Relaxed structures: Fm-3m TiN(100) on R-3m Sb2Te3(0001)

9 cells of TiN(100) on 5 of Sb2Te3(0001), with [001] along [1-210]; the film is strained by +1.2% and −2.6% in the plane and +0.5% along its normal. The learned potential PET-MAD placed the film on the substrate, for up to three pairs of terminations. DFT then relaxed up to 6 Å on each side of the interface, with the rest of the substrate held and the rest of the film rigid, and the same atoms of each slab alone.

The strained slab of Fm-3m TiN(100) alone (54 N and 54 Ti atoms), relaxed in r2SCAN+rVV10:
108
Lattice="4.2821 0 0 -2.141 18.5419 0 0 0 24" pbc="T T F"
N 0.012 0.857 6.66
N 2.154 2.917 6.66
N 0.013 4.977 6.66
N 2.154 7.038 6.66
N 0.012 9.098 6.66
N 2.154 11.158 6.661
N 0.012 13.218 6.661
N 2.154 15.278 6.66
N 0.013 17.339 6.66
Ti 2.154 0.857 6.837
Ti 0.013 2.917 6.837
Ti 2.154 4.978 6.837
Ti 0.013 7.038 6.837
Ti 2.154 9.098 6.837
Ti 0.013 11.158 6.837
Ti 2.154 13.218 6.837
Ti 0.013 15.279 6.837
Ti 2.154 17.339 6.837
N 2.154 0.857 8.816
N 0.013 2.918 8.816
N 2.154 4.978 8.816
N 0.013 7.038 8.816
N 2.154 9.098 8.816
N 0.013 11.158 8.816
N 2.154 13.219 8.816
N 0.013 15.279 8.816
N 2.154 17.339 8.816
Ti 0.013 0.857 8.865
Ti 2.154 2.917 8.865
Ti 0.013 4.978 8.865
Ti 2.154 7.038 8.865
Ti 0.013 9.098 8.865
Ti 2.154 11.158 8.865
Ti 0.013 13.219 8.865
Ti 2.154 15.279 8.865
Ti 0.013 17.339 8.865
Ti 2.154 0.857 10.914
Ti 0.013 2.917 10.914
Ti 2.154 4.978 10.914
Ti 0.013 7.038 10.914
Ti 2.154 9.098 10.915
Ti 0.013 11.158 10.914
Ti 2.154 13.219 10.914
Ti 0.013 15.278 10.914
Ti 2.154 17.339 10.914
N 0.013 0.857 10.975
N 2.154 2.917 10.975
N 0.013 4.978 10.975
N 2.154 7.038 10.975
N 0.013 9.098 10.975
N 2.154 11.159 10.975
N 0.013 13.218 10.975
N 2.154 15.279 10.975
N 0.013 17.339 10.975
N 2.155 0.857 13.048
N 0.014 2.917 13.048
N 2.155 4.978 13.048
N 0.014 7.038 13.048
N 2.155 9.098 13.048
N 0.014 11.158 13.048
N 2.155 13.218 13.048
N 0.014 15.279 13.048
N 2.155 17.339 13.048
Ti 0.012 0.858 13.079
Ti 2.153 2.918 13.079
Ti 0.012 4.979 13.079
Ti 2.153 7.039 13.079
Ti 0.012 9.099 13.079
Ti 2.153 11.159 13.079
Ti 0.012 13.219 13.079
Ti 2.153 15.28 13.079
Ti 0.012 17.34 13.079
N 0.015 0.856 15.185
Ti 2.154 0.856 15.164
Ti 0.013 2.916 15.164
N 2.156 2.916 15.185
N 0.015 4.976 15.185
Ti 2.154 4.976 15.164
Ti 0.013 7.036 15.164
N 2.156 7.036 15.185
N 0.015 9.096 15.185
Ti 2.154 9.097 15.164
Ti 0.013 11.157 15.164
N 2.156 11.157 15.185
N 0.015 13.217 15.185
Ti 2.154 13.217 15.164
Ti 0.013 15.277 15.164
N 2.156 15.277 15.185
N 0.015 17.337 15.185
Ti 2.154 17.337 15.164
Ti 0.016 0.855 17.172
Ti 2.157 2.916 17.172
Ti 0.016 4.976 17.172
Ti 2.157 7.036 17.172
Ti 0.016 9.096 17.172
Ti 2.157 11.156 17.172
Ti 0.016 13.217 17.172
Ti 2.157 15.277 17.172
Ti 0.016 17.337 17.172
N 2.158 0.857 17.366
N 0.016 2.917 17.366
N 2.158 4.978 17.366
N 0.016 7.038 17.366
N 2.158 9.098 17.366
N 0.017 11.158 17.366
N 2.158 13.219 17.366
N 0.016 15.279 17.366
N 2.158 17.339 17.366
